Relaxed surfaces of Ta8N13 (Pmm2)

Miller indices refer to the conventional cell with roughly a = 10.3 Å, b = 7.7 Å, c = 10.3 Å. A slab's termination, or an adsorbate's site, needn't be the most stable one. Unless it was free, the lattice is the bulk crystal's, which may come from another functional.

A (212) slab (156 N and 96 Ta atoms), relaxed in r2SCAN with the first 116 atoms held:
252
Lattice="14.5476 0 0 7.2358 17.087 0 0 0 29.4232" pbc="T T F"
N 12.874 8.406 11.738
N 9.911 12.676 11.671
N 14.495 6.241 11.818
N 8.278 4.048 11.949
N 5.397 8.328 11.927
N 18.336 10.488 11.87
N 20.561 14.652 12.101
Ta 14.12 1.81 12.156
Ta 6.047 3.925 12.199
N 7.923 10.336 12.194
Ta 15.998 16.738 12.187
Ta 8.605 6.02 12.288
Ta 15.012 8.146 12.317
Ta 5.886 10.284 12.304
N 13.957 16.675 12.307
N 15.873 12.392 12.399
N 6.369 5.898 12.547
N 9.244 1.613 12.575
N 18.088 16.54 12.617
N 11.871 14.348 12.747
N 14.768 3.624 12.752
N 16.937 7.891 12.938
N 4.312 3.512 12.992
Ta 12.404 9.961 12.992
Ta 17.821 12.095 12.993
Ta 9.66 14.215 13.029
Ta 2.277 3.538 13.14
N 10.343 9.889 13.145
Ta 12.228 16.32 13.102
Ta 11.359 1.338 13.159
N 12.281 5.586 13.211
N 9.911 16.243 13.349
N 14.463 9.753 13.434
N 12.874 11.918 13.39
N 18.345 13.983 13.523
N 8.278 7.538 13.591
N 5.397 11.822 13.571
N 13.309 1.06 13.752
Ta 8.763 3.164 13.839
Ta 14.195 5.299 13.821
Ta 6.047 7.425 13.846
N 7.929 13.841 13.825
N 6.721 3.112 13.965
Ta 8.587 9.508 13.955
Ta 15.012 11.638 13.959
Ta 5.882 13.78 13.953
N 15.873 15.863 14.032
N 9.259 5.118 14.207
N 6.377 9.393 14.2
N 10.852 2.959 14.266
N 16.396 5.059 14.331
N 4.669 0.745 14.422
N 14.768 7.191 14.43
N 16.937 11.322 14.552
Ta 12.392 13.454 14.648
Ta 17.821 15.594 14.64
Ta 2.446 0.594 14.743
Ta 4.993 2.725 14.745
Ta 16.825 6.947 14.743
N 4.312 7.077 14.669
Ta 11.383 4.844 14.788
N 10.343 13.401 14.758
N 12.245 9.083 14.857
N 2.675 2.584 14.961
N 12.874 15.401 15.029
N 14.495 13.237 15.109
N 11.1 0.397 15.161
N 8.278 11.044 15.24
N 19.945 15.323 15.218
N 13.325 4.56 15.391
Ta 14.12 8.806 15.447
N 0.687 0.245 15.485
Ta 8.763 6.647 15.478
Ta 6.047 10.92 15.49
Ta 13.198 0.193 15.595
N 6.721 6.583 15.598
Ta 8.605 13.016 15.578
Ta 15.012 15.141 15.608
N 8.638 2.3 15.69
N 6.369 12.894 15.838
N 10.852 6.449 15.908
N 9.244 8.609 15.866
N 4.636 4.256 16.038
N 14.768 10.619 16.043
N 16.937 14.887 16.229
Ta 10.585 2.003 16.284
Ta 2.424 4.123 16.32
N 18.859 10.508 16.283
Ta 12.404 16.956 16.283
Ta 4.993 6.229 16.393
Ta 16.825 10.534 16.431
N 10.343 16.884 16.436
Ta 11.359 8.334 16.45
N 12.281 12.581 16.502
N 2.675 6.151 16.639
N 5.638 1.827 16.681
N 14.463 16.748 16.724
N 11.109 3.891 16.814
N 12.709 1.731 16.861
N 8.278 14.534 16.882
N 13.309 8.055 17.042
N 15.24 3.749 17.116
Ta 8.763 10.159 17.13
Ta 14.195 12.294 17.112
Ta 20.594 14.42 17.136
Ta 13.194 3.689 17.244
Ta 8.587 16.503 17.246
Ta 7.776 1.546 17.25
N 8.638 5.771 17.323
N 6.721 10.107 17.256
N 9.259 12.113 17.497
N 20.924 16.388 17.491
N 10.852 9.954 17.557
N 16.396 12.054 17.622
N 4.669 7.74 17.712
N 14.768 14.186 17.721
N 1.551 1.54 7.519
N 11.549 3.822 7.892
N 17.546 16.335 8.081
N 19.552 12.076 8.287
Ta 3.232 1.908 8.435
Ta 9.659 3.992 8.421
N 9.876 5.918 8.441
Ta 19.491 16.638 8.421
N 3.905 3.724 8.508
Ta 11.97 5.703 8.464
N 6.957 16.297 8.526
N 12.709 1.366 8.611
N 7.801 3.249 8.653
N 15.4 14.029 8.686
N 5.132 1.333 8.802
N 13.887 9.698 8.897
Ta 14.977 1.117 8.977
Ta 6.736 12.042 9.046
Ta 13.486 14.147 9.094
Ta 16.001 15.946 9.104
Ta 5.904 3.169 9.18
N 15.993 5.486 9.165
Ta 15.883 9.838 9.172
N 13.697 15.989 9.187
N 17.882 9.51 9.263
N 11.905 7.416 9.424
N 16.327 11.609 9.505
N 11.509 13.534 9.529
N 7.562 13.703 9.457
Ta 12.369 2.928 9.683
Ta 3.227 5.159 9.746
Ta 18.532 11.354 9.762
Ta 9.716 7.349 9.856
N 10.059 9.284 9.928
Ta 12.378 9.275 9.936
N 2.321 1.322 9.992
N 12.996 4.95 9.98
Ta 9.571 13.548 9.998
N 14.405 2.783 10.077
N 10.232 3.188 10.058
N 8.314 0.52 10.246
N 3.959 6.957 10.205
N 19.497 15.915 10.155
N 5.554 4.791 10.309
Ta 5.989 0.353 10.431
Ta 6.95 15.449 10.396
N 7.859 6.961 10.464
N 5.979 11.167 10.518
Ta 15.053 4.686 10.591
Ta 16.026 13.218 10.553
Ta 8.57 2.429 10.742
Ta 5.909 6.7 10.814
N 13.919 13.422 10.82
N 6.417 2.349 10.914
N 15.86 9.015 10.867
N 18.075 13.06 10.924
N 16.534 15.228 10.876
N 9.116 15.171 11.025
N 0.236 0.193 11.125
N 11.911 10.859 11.13
Ta 17.877 8.587 11.231
N 2.429 4.314 11.284
Ta 12.4 6.429 11.344
N 11.541 17.042 11.317
Ta 9.675 10.587 11.351
N 10.322 6.553 11.534
Ta 12.194 12.816 11.487
Ta 9.51 17.081 11.508
N 12.227 2.089 11.557
Ta 18.684 14.882 11.598
N 9.702 1.304 17.841
Ta 10.51 5.535 17.847
N 18.857 13.88 17.814
Ta 5.146 3.335 17.94
N 3.112 3.417 18.088
Ta 17.032 7.592 18.081
Ta 5.047 9.759 18.15
Ta 16.785 14.073 18.105
N 12.226 16.062 18.092
Ta 11.31 11.848 18.215
N 5.619 5.303 18.337
N 17.162 9.571 18.304
N 1.119 1.01 18.439
N 7.226 3.12 18.387
N 11.115 7.367 18.52
N 13.319 11.349 18.504
N 12.674 5.188 18.565
Ta 8.705 13.746 18.639
N 15.263 6.998 18.656
N 8.672 9.049 18.769
Ta 14.117 15.783 18.806
Ta 13.168 7.199 18.917
Ta 1.415 2.951 18.98
N 6.729 13.609 19.029
Ta 13.311 0.67 19.065
Ta 7.783 4.903 19.074
N 9.168 15.623 19.073
N 13.626 2.742 19.203
N 7.543 0.49 19.338
N 9.769 4.442 19.271
N 19.045 11.28 19.334
N 10.658 13.453 19.251
Ta 5.163 6.96 19.438
Ta 9.72 0.353 19.507
Ta 16.804 11.281 19.45
Ta 19.299 13.114 19.514
N 18.816 17.079 19.514
N 5.102 2.146 19.551
Ta 10.597 9.07 19.684
Ta 11.428 15.257 19.671
N 3.17 6.863 19.87
N 5.794 8.846 19.856
N 17.35 13.296 19.895
N 7.196 6.595 20.019
N 12.848 8.81 19.973
N 11.316 10.934 20.142
Ta 1.583 0.19 20.183
N 15.474 4.409 20.25
Ta 13.295 10.595 20.232
N 13.212 14.963 20.247
Ta 13.206 4.386 20.317
Ta 7.761 8.385 20.279
Ta 15.672 6.238 20.383
Ta 7.024 2.13 20.487
N 15.302 10.889 20.501
N 14.296 0.078 20.605
N 2.321 2.042 20.621
N 9.393 1.763 20.807
N 13.782 6.374 20.756
N 7.815 4 20.944
N 10.827 16.721 20.904
Ta 9.794 3.601 20.987
Ta 4.205 1.449 21.071
N 9.499 8.58 21.156
N 11.695 4.008 21.379
N 5.937 1.69 21.96

A (101) slab (78 N and 48 Ta atoms), relaxed in r2SCAN with the first 55 atoms held:
126
Lattice="7.7308 0 0 0 14.5476 0 0 0 29.2385" pbc="T T F"
Ta 1.932 3.963 11.756
Ta 5.799 3.963 11.756
N 0 13.861 11.781
N 3.865 13.855 11.765
Ta 0 1.35 11.902
Ta 3.865 1.354 11.907
N 1.941 8.909 12.19
N 5.79 8.909 12.19
N 1.931 1.838 12.394
N 5.8 1.838 12.394
Ta 0 9.38 12.663
Ta 3.865 9.391 12.674
Ta 1.929 6.771 12.824
Ta 5.801 6.771 12.824
N 0 11.44 12.832
N 3.865 11.44 12.796
N 0 7.32 13.151
N 3.865 7.288 13.184
N 1.896 4.847 13.495
N 5.835 4.847 13.495
Ta 0 13.196 13.727
Ta 3.865 13.178 13.703
N 0 0.859 13.998
N 3.865 0.867 13.989
N 1.937 13.505 14.236
N 5.794 13.505 14.236
Ta 1.932 1.189 14.515
Ta 5.799 1.189 14.515
N 0 9.538 14.724
N 3.865 9.503 14.724
N 1.894 7.015 15.143
N 5.836 7.015 15.143
N 1.896 2.924 15.408
N 5.835 2.924 15.408
Ta 3.865 7.588 15.397
Ta 0 7.664 15.376
Ta 1.982 4.959 15.53
Ta 5.749 4.959 15.53
N 0 12.539 15.839
N 3.865 12.524 15.823
N 3.865 5.388 15.961
Ta 1.941 13.021 16.323
Ta 5.79 13.021 16.323
N 1.947 0.515 16.458
N 5.783 0.515 16.458
Ta 0 10.424 16.485
Ta 3.865 10.4 16.466
N 1.937 10.932 16.796
N 5.794 10.932 16.796
N 0 8.474 17.139
N 3.865 8.459 17.133
Ta 1.929 2.243 17.329
Ta 5.801 2.243 17.329
N 1.894 4.561 17.585
N 5.836 4.561 17.585
N 3.865 2.256 7.485
N 0 2.438 7.497
N 1.787 14.314 7.79
N 5.944 14.314 7.79
Ta 3.865 0.519 8.148
Ta 0 0.682 8.099
N 1.694 10.587 8.095
N 6.036 10.587 8.095
Ta 2.024 12.404 8.442
Ta 5.707 12.404 8.442
N 3.865 12.668 8.638
N 0 5.415 8.711
N 3.865 5.368 8.659
N 1.953 7.816 9.031
N 5.778 7.816 9.031
Ta 3.865 3.312 9.099
Ta 0 3.385 9.151
Ta 1.949 5.926 9.158
Ta 5.782 5.926 9.158
N 1.95 3.691 9.625
N 5.781 3.691 9.625
Ta 1.904 9.54 9.713
Ta 5.827 9.54 9.713
N 3.865 1.21 9.885
N 0 1.269 9.91
N 1.874 12.187 10.367
N 5.856 12.187 10.367
N 3.865 9.967 10.462
N 0 9.921 10.558
Ta 3.865 12.094 10.922
Ta 0 12.053 11.045
N 1.963 5.944 11.125
N 5.768 5.944 11.125
N 3.865 3.433 11.52
N 0 3.461 11.517
N 3.865 2.539 17.804
N 0 2.556 17.863
Ta 3.865 4.784 18.135
Ta 0 4.788 18.275
N 1.935 13.202 18.368
N 5.796 13.202 18.368
N 0 10.682 18.793
N 3.865 10.69 18.753
N 3.865 6.517 18.907
N 0 6.55 19.083
Ta 3.865 8.56 19.1
Ta 1.961 11.319 19.137
Ta 5.77 11.319 19.137
Ta 0 8.688 19.191
N 1.932 1.715 19.425
N 5.798 1.715 19.425
N 1.975 9.03 19.719
N 5.756 9.03 19.719
Ta 0 2.119 19.8
Ta 3.865 2.128 19.757
N 3.865 4.099 20.099
Ta 1.936 14.041 20.119
Ta 5.794 14.041 20.119
N 0 4.093 20.213
N 0 0.179 20.529
N 3.865 0.191 20.517
Ta 3.865 6.012 20.823
N 1.957 12.247 20.772
N 5.774 12.247 20.772
Ta 0 6.063 20.975
N 0 8.136 21.39
Ta 2.15 8.165 21.54
Ta 5.58 8.165 21.54
N 1.968 6.179 21.581
N 5.763 6.179 21.581
N 3.865 8.534 22.388

A (011) slab (78 N and 48 Ta atoms), relaxed in r2SCAN with the first 51 atoms held:
126
Lattice="10.3135 0 0 0 12.8463 0 0 0 27.9953" pbc="T T F"
Ta 1.956 0.487 11.601
Ta 8.357 0.487 11.601
Ta 3.202 3.526 11.729
Ta 7.112 3.526 11.729
Ta 0 3.038 12.097
N 3.306 9.487 12.077
N 7.007 9.487 12.077
N 3.805 12.603 12.131
N 6.508 12.603 12.131
N 5.157 2.7 12.351
N 0 8.986 12.455
N 1.356 11.872 12.747
N 8.958 11.872 12.747
N 1.825 2.128 12.783
N 8.488 2.128 12.783
Ta 5.157 8.592 12.752
Ta 1.958 8.066 13.148
Ta 8.355 8.066 13.148
Ta 3.193 11.147 13.25
Ta 7.12 11.147 13.25
N 3.342 4.23 13.624
N 6.972 4.23 13.624
Ta 0 10.604 13.593
N 3.79 7.368 13.674
N 6.523 7.368 13.674
N 5.157 10.295 13.878
N 0 3.646 14.056
Ta 5.157 3.323 14.312
N 1.351 6.592 14.258
N 8.962 6.592 14.258
N 1.731 9.718 14.371
N 8.582 9.718 14.371
Ta 1.956 2.811 14.686
Ta 8.357 2.811 14.686
Ta 3.197 5.876 14.798
Ta 7.116 5.876 14.798
N 3.805 2.101 15.241
N 6.508 2.101 15.241
Ta 0 5.359 15.188
N 3.352 11.814 15.164
N 6.961 11.814 15.164
N 5.157 5.044 15.425
N 1.356 1.307 15.774
N 8.958 1.307 15.774
Ta 5.157 10.931 15.829
N 1.814 4.454 15.869
N 8.5 4.454 15.869
Ta 3.193 0.623 16.332
Ta 7.12 0.623 16.332
Ta 2.027 10.361 16.259
Ta 8.287 10.361 16.259
N 3.337 12.138 7.444
N 6.976 12.138 7.444
N 0 11.631 7.935
N 1.489 1.72 8.066
N 8.824 1.72 8.066
Ta 5.157 11.541 8.191
Ta 1.903 11.035 8.462
Ta 8.41 11.035 8.462
Ta 3.024 0.884 8.719
Ta 7.29 0.884 8.719
Ta 0 0.762 8.81
N 3.387 6.979 9.015
N 6.926 6.979 9.015
N 3.844 10.151 9.004
N 6.469 10.151 9.004
N 5.157 0.251 9.291
N 1.363 9.374 9.492
N 8.95 9.374 9.492
Ta 5.157 6.384 9.793
N 1.907 12.438 9.755
N 8.407 12.438 9.755
Ta 3.188 8.777 10.083
Ta 7.125 8.777 10.083
Ta 2.101 5.829 10.161
Ta 8.213 5.829 10.161
N 3.364 1.873 10.473
N 6.95 1.873 10.473
Ta 0 8.391 10.526
N 3.85 5.044 10.72
N 6.463 5.044 10.72
N 0 1.275 10.885
N 5.157 7.942 10.854
N 1.374 4.19 11.078
N 8.94 4.19 11.078
Ta 5.157 1.009 11.244
N 1.751 7.269 11.293
N 8.562 7.269 11.293
N 3.324 6.649 16.644
N 6.99 6.649 16.644
Ta 0 0.148 16.752
N 3.81 9.71 16.794
N 6.504 9.71 16.794
N 0 6.066 17.07
N 5.157 12.672 17.065
Ta 5.157 5.709 17.436
N 1.327 8.988 17.366
N 8.987 8.988 17.366
N 1.742 12.044 17.437
N 8.571 12.044 17.437
Ta 1.959 5.195 17.867
Ta 8.355 5.195 17.867
Ta 3.218 8.072 17.858
Ta 7.095 8.072 17.858
N 3.214 1.494 18.175
N 7.099 1.494 18.175
Ta 0 7.613 18.171
N 3.797 4.547 18.379
N 6.516 4.547 18.379
N 5.157 7.513 18.42
N 0 0.911 18.596
N 1.796 6.957 18.924
N 8.517 6.957 18.924
N 1.323 3.824 18.99
N 8.991 3.824 18.99
Ta 5.157 0.334 19.118
Ta 2.121 0.196 19.214
Ta 8.193 0.196 19.214
Ta 3.248 2.924 19.44
Ta 7.065 2.924 19.44
Ta 0 2.426 19.766
N 3.666 12.216 19.851
N 6.648 12.216 19.851
N 5.157 2.318 19.966
N 1.809 1.77 20.48
N 8.505 1.77 20.48

A (010) slab (78 N and 48 Ta atoms), relaxed in r2SCAN with the first 63 atoms held:
126
Lattice="10.2598 0 0 0 10.3135 0 0 0 28.467" pbc="T T F"
Ta 2.027 0 11.315
N 7.747 0 11.315
N 0.483 1.351 11.315
N 3.16 1.814 11.315
Ta 8.899 1.958 11.315
Ta 1.38 3.197 11.315
N 7.118 3.306 11.315
N 9.771 3.79 11.315
N 2.422 5.157 11.315
Ta 8.24 5.157 11.315
N 9.771 6.523 11.315
N 7.118 7.007 11.315
Ta 1.38 7.116 11.315
Ta 8.899 8.355 11.315
N 3.16 8.5 11.315
N 0.483 8.962 11.315
N 2.714 0 13.25
Ta 7.139 0 13.199
Ta 3.76 1.956 13.249
N 1.989 3.342 13.244
N 4.662 3.805 13.233
Ta 3.126 5.157 13.24
N 7.557 5.157 13.24
N 4.662 6.508 13.233
N 1.989 6.972 13.244
Ta 3.76 8.357 13.249
N 5.617 1.356 13.285
N 8.315 1.731 13.286
Ta 6.498 3.193 13.251
Ta 6.498 7.12 13.251
N 8.315 8.582 13.286
N 5.617 8.958 13.285
Ta 2.021 0 15.181
N 0.499 1.358 15.181
N 3.161 1.825 15.181
Ta 8.937 2.027 15.181
Ta 1.41 3.202 15.181
N 7.117 3.352 15.181
N 9.797 3.815 15.181
N 2.444 5.157 15.181
Ta 8.223 5.157 15.181
N 9.797 6.498 15.181
N 7.117 6.961 15.181
Ta 1.41 7.112 15.181
Ta 8.937 8.287 15.181
N 3.161 8.488 15.181
N 0.499 8.956 15.181
N 2.714 0 17.112
N 5.617 1.356 17.076
N 8.315 1.731 17.075
Ta 3.76 1.956 17.112
Ta 6.498 3.193 17.11
N 1.989 3.342 17.118
N 4.662 3.805 17.128
Ta 3.126 5.157 17.122
N 7.557 5.157 17.122
N 4.662 6.508 17.128
N 1.989 6.972 17.118
Ta 6.498 7.12 17.11
Ta 3.76 8.357 17.112
N 8.315 8.582 17.075
N 5.617 8.958 17.076
Ta 7.139 0 17.163
N 0.427 1.395 7.094
N 0.427 8.919 7.094
N 3.03 1.74 7.404
N 7.281 3.402 7.385
N 2.255 5.157 7.387
N 7.281 6.912 7.385
N 3.03 8.574 7.404
Ta 1.939 0 7.524
Ta 1.524 3.217 7.526
Ta 1.524 7.097 7.526
Ta 8.934 2.149 7.578
Ta 8.934 8.165 7.578
N 9.878 3.843 7.686
Ta 8.253 5.157 7.676
N 9.878 6.47 7.686
N 5.618 1.36 9.293
Ta 3.731 1.939 9.293
Ta 6.494 3.172 9.307
N 4.638 3.787 9.274
Ta 3.104 5.157 9.309
N 4.638 6.526 9.274
Ta 6.494 7.141 9.307
Ta 3.731 8.374 9.293
N 5.618 8.954 9.293
N 2.55 0 9.371
Ta 7.099 0 9.424
N 8.367 1.769 9.363
N 1.965 3.287 9.375
N 7.53 5.157 9.433
N 1.965 7.026 9.375
N 8.367 8.544 9.363
N 7.685 0 19.042
N 7.075 3.274 19.037
N 2.501 5.157 19.032
N 7.075 7.04 19.037
Ta 2.045 0 19.139
N 0.519 1.362 19.144
N 3.227 1.847 19.054
Ta 8.893 1.935 19.146
Ta 1.383 3.197 19.149
N 9.759 3.782 19.133
Ta 8.252 5.157 19.115
N 9.759 6.532 19.133
Ta 1.383 7.116 19.149
Ta 8.893 8.379 19.146
N 3.227 8.467 19.054
N 0.519 8.952 19.144
Ta 3.153 5.157 20.836
Ta 7.116 0 20.89
Ta 3.71 1.959 20.891
Ta 6.57 3.203 20.873
Ta 6.57 7.11 20.873
Ta 3.71 8.354 20.891
N 2.869 0 20.973
N 8.194 1.745 21.007
N 2.112 3.385 21.023
N 4.711 3.804 21.027
N 7.406 5.157 20.956
N 4.711 6.509 21.027
N 2.112 6.928 21.023
N 8.194 8.568 21.007
N 5.582 1.375 21.174
N 5.582 8.939 21.174

A (001) slab (39 N and 24 Ta atoms), relaxed in r2SCAN with the first 28 atoms held:
63
Lattice="7.7308 0 0 0 10.3135 0 0 0 24.2136" pbc="T T F"
N 0 1.825 10.128
N 3.865 1.814 10.127
Ta 1.941 5.157 10.093
Ta 5.79 5.157 10.093
N 0 8.488 10.128
N 3.865 8.5 10.127
Ta 1.932 1.956 10.727
Ta 5.799 1.956 10.727
Ta 1.932 8.357 10.727
Ta 5.799 8.357 10.727
N 1.947 3.805 11.629
N 5.783 3.805 11.629
N 1.947 6.508 11.629
N 5.783 6.508 11.629
N 1.896 1.356 12.583
N 5.835 1.356 12.583
N 1.896 8.958 12.583
N 5.835 8.958 12.583
Ta 1.929 3.193 13.465
Ta 5.801 3.193 13.465
Ta 1.929 7.12 13.465
Ta 5.801 7.12 13.465
Ta 1.982 0 14.105
Ta 5.749 0 14.105
N 3.865 3.306 14.085
N 0 3.352 14.084
N 0 6.961 14.084
N 3.865 7.007 14.085
N 0 1.516 7.428
N 3.865 1.514 7.425
N 0 8.798 7.428
N 3.865 8.8 7.425
Ta 0 2.989 8.55
Ta 3.865 2.984 8.549
Ta 0 7.324 8.55
Ta 3.865 7.33 8.549
Ta 0 0 8.622
Ta 3.865 0 8.622
N 1.934 3.352 8.953
N 5.797 3.352 8.953
N 1.934 6.962 8.953
N 5.797 6.962 8.953
N 0 5.157 9.416
N 3.865 5.157 9.399
N 1.932 0 9.536
N 5.799 0 9.536
N 3.865 0 14.682
N 1.947 5.157 14.675
N 5.784 5.157 14.675
N 1.9 1.713 15.314
N 5.831 1.713 15.314
N 1.9 8.6 15.314
N 5.831 8.6 15.314
Ta 0 5.157 15.548
Ta 3.865 5.157 15.576
Ta 0 2.203 15.692
Ta 3.865 2.156 15.66
Ta 0 8.11 15.692
Ta 3.865 8.157 15.66
N 3.865 3.631 16.77
N 0 3.67 16.791
N 0 6.644 16.791
N 3.865 6.682 16.77
